Relaxed point defects in Ti4MoC4 (I4/m)

Each is one defect in a periodic cell, named by the atoms that it adds and removes. Nearby atoms may have rearranged, and its site needn't be the most stable one. Unless it was free, the lattice is the bulk crystal's, which may come from another functional.

Co in place of one Ti atom (C32CoMo8Ti31), relaxed in r2SCAN:
72
Lattice="-6.8032 6.8032 0 -6.8032 -6.8032 0 6.8032 0 8.6843" pbc="T T T"
Mo -6.794 -6.741 0
C -7.489 -4.766 0
Co -5.597 -4.158 0
Ti -8.082 -2.668 0
C -6.133 -2.041 0
Ti -4.138 -1.287 0
Ti -10.967 -1.25 0
C -8.823 -0.663 0
C -2.016 -0.661 0
Mo -6.793 -0.004 0
C -11.592 0.723 0
C -4.771 0.664 0
Ti -9.455 1.286 0
Ti -2.651 1.302 0
C -7.457 2.009 0
Ti -5.511 2.665 0
Ti -8.095 4.15 0
C -6.141 4.793 0
C -5.414 -4.063 2.119
Mo -3.414 -3.413 2.135
Ti -4.691 -6.053 2.159
C -8.172 -2.74 2.16
C -1.373 -2.735 2.172
Ti -6.055 -2.126 2.155
C -4.073 -1.381 2.157
Ti -8.922 -0.746 2.169
Ti -2.116 -0.745 2.171
Ti -4.685 0.74 2.173
C -9.545 1.373 2.157
C -2.733 1.378 2.177
Ti -7.542 2.114 2.171
Ti -0.727 2.114 2.151
C -5.427 2.734 2.176
Mo -3.407 3.399 2.177
Ti -6.066 4.688 2.167
C -4.071 5.429 2.165
Ti -2.657 -5.519 4.334
Ti -5.511 -4.147 4.33
Ti -1.283 -2.664 4.347
C -6.136 -2.03 4.33
Ti -4.144 -1.293 4.338
C -8.83 -0.672 4.341
C -2.027 -0.672 4.343
Mo -6.803 -0.007 4.34
Mo 0 -0.007 4.345
C -4.775 0.662 4.35
C 2.028 0.662 4.334
Ti -2.657 1.284 4.35
C -7.466 2.019 4.347
C -0.663 2.019 4.337
Ti -1.283 4.139 4.337
Ti -4.144 5.51 4.346
C 0.667 -2.03 4.355
Ti -5.511 2.656 4.355
C -2.733 -5.425 6.507
Ti -0.727 -4.689 6.533
Mo -3.407 -3.404 6.508
C -1.369 -2.74 6.524
Ti -6.066 -2.115 6.517
Ti 0.748 -2.126 6.53
C -4.071 -1.374 6.52
C 2.73 -1.381 6.528
Ti -2.119 -0.746 6.516
Ti 2.118 0.74 6.512
Ti -4.691 0.75 6.526
C -2.742 1.373 6.527
Ti -0.739 2.114 6.513
C 1.376 2.734 6.508
Mo -3.414 3.39 6.549
C -1.373 4.068 6.512
Ti -2.116 6.058 6.513
C -5.414 2.74 6.565

Co in place of one Mo atom (C32CoMo7Ti32, net moment 0.7 μB), relaxed in r2SCAN:
72
Lattice="-6.8032 6.8032 0 -6.8032 -6.8032 0 6.8032 0 8.6843" pbc="T T T"
Co -6.8 -6.801 0.002
C -7.449 -4.829 0.001
Ti -5.528 -4.18 0.001
Ti -8.084 -2.668 0.001
C -6.126 -2.023 0.001
Ti -10.982 -1.269 0.001
Ti -4.131 -1.281 0.001
C -8.824 -0.672 0.001
C -1.968 -0.647 0.001
Mo -6.801 0.002 0.002
C -11.631 0.651 0.001
C -4.775 0.676 0.001
Ti -9.471 1.286 0.001
Ti -2.617 1.274 0.001
C -7.473 2.027 0.001
Ti -5.517 2.672 0.001
Ti -8.071 4.184 0.001
C -6.15 4.833 0.001
Ti -4.695 -6.066 2.172
C -5.431 -4.078 2.162
Mo -3.398 -3.4 2.188
C -8.177 -2.741 2.16
C -1.366 -2.721 2.162
Ti -6.054 -2.12 2.167
C -4.057 -1.375 2.16
Ti -8.921 -0.744 2.167
Ti -2.101 -0.734 2.172
Ti -4.678 0.748 2.167
C -9.543 1.379 2.161
C -2.719 1.371 2.162
Ti -7.546 2.123 2.167
Ti -0.732 2.106 2.172
C -5.422 2.745 2.16
Mo -3.398 3.404 2.188
Ti -6.064 4.701 2.172
C -4.077 5.436 2.162
Ti -2.659 -5.515 4.34
Ti -5.513 -4.14 4.347
Ti -1.283 -2.66 4.347
C -6.132 -2.024 4.335
Ti -4.138 -1.285 4.34
C -8.826 -0.665 4.335
Mo -6.8 0.001 4.334
C -4.773 0.669 4.335
Ti -2.658 1.288 4.346
C -7.467 2.028 4.335
Ti -5.513 2.664 4.34
Ti -1.283 4.143 4.34
Ti -4.138 5.518 4.347
C 0.671 -2.024 4.351
C -2.022 -0.665 4.351
Mo 0.003 0.002 4.354
C 2.03 0.669 4.352
C -0.664 2.028 4.352
C -2.719 -5.432 6.525
Ti -0.732 -4.696 6.515
Mo -3.398 -3.399 6.499
C -1.373 -2.741 6.526
Ti -6.064 -2.103 6.515
Ti 0.749 -2.12 6.519
C -4.077 -1.367 6.525
C 2.747 -1.375 6.527
Ti -2.117 -0.744 6.52
Ti -4.695 0.737 6.515
Ti 2.125 0.748 6.52
C -2.74 1.379 6.526
Ti -0.742 2.123 6.519
C -5.431 2.725 6.525
C 1.381 2.745 6.527
Mo -3.398 3.404 6.499
C -1.365 4.082 6.525
Ti -2.102 6.07 6.515

Co in place of one C atom (C31CoMo8Ti32), relaxed in r2SCAN:
72
Lattice="-6.8032 6.8032 0 -6.8032 -6.8032 0 6.8032 0 8.6843" pbc="T T T"
C -7.493 -4.79 0
Ti -5.497 -4.204 0
Ti -8.841 -2.992 0
Co -7.011 -1.962 0
Ti -10.961 -1.266 0
Ti -4.067 -1.292 0
C -8.771 -0.738 0
C -2.044 -0.709 0
Mo -6.723 0.235 0
C -11.577 0.692 0
C -4.744 0.679 0
Ti -2.657 1.225 0
Ti -9.444 1.273 0
C -7.45 2.092 0
Ti -5.411 2.749 0
Ti -8.071 4.141 0
C -6.118 4.784 0
Mo -6.812 6.781 0
C -8.14 -2.736 2.138
Ti -8.883 -0.748 2.146
Ti -4.66 -6.069 2.176
C -5.415 -4.071 2.161
Mo -3.397 -3.399 2.173
C -1.356 -2.73 2.18
Ti -6.023 -2.103 2.246
C -4.061 -1.375 2.162
Ti -2.088 -0.74 2.18
Ti -4.667 0.739 2.178
C -9.511 1.376 2.159
C -2.717 1.357 2.195
Ti -7.517 2.135 2.176
Ti -0.716 2.114 2.168
C -5.405 2.747 2.182
Mo -3.385 3.395 2.207
Ti -6.045 4.702 2.18
C -4.056 5.444 2.186
Ti -2.634 -5.519 4.333
Ti -5.493 -4.148 4.338
Ti -1.272 -2.657 4.342
C 0.69 -2.024 4.333
C -8.802 -0.665 4.334
Mo -6.785 0.001 4.339
Mo 0.018 0.001 4.346
C -4.752 0.671 4.346
C 2.051 0.671 4.338
C -7.445 2.028 4.339
C -0.641 2.028 4.345
Ti -5.493 2.655 4.347
Ti -1.272 4.146 4.343
Ti -4.108 5.524 4.333
C -6.113 -2.024 4.352
Ti -4.108 -1.279 4.351
C -1.999 -0.665 4.35
Ti -2.634 1.284 4.351
Ti 0.78 -2.103 6.438
C -2.717 -5.446 6.489
Ti -0.716 -4.689 6.516
Mo -3.385 -3.408 6.478
C -1.337 -2.736 6.546
Ti -6.045 -2.101 6.505
C -4.056 -1.359 6.499
C 2.742 -1.375 6.523
Ti -2.08 -0.748 6.539
Ti -4.66 0.735 6.508
Ti 2.136 0.739 6.507
C -2.708 1.376 6.526
Ti -0.713 2.135 6.509
C -5.415 2.732 6.523
C 1.398 2.747 6.502
Mo -3.397 3.404 6.511
C -1.356 4.073 6.504
Ti -2.088 6.063 6.505
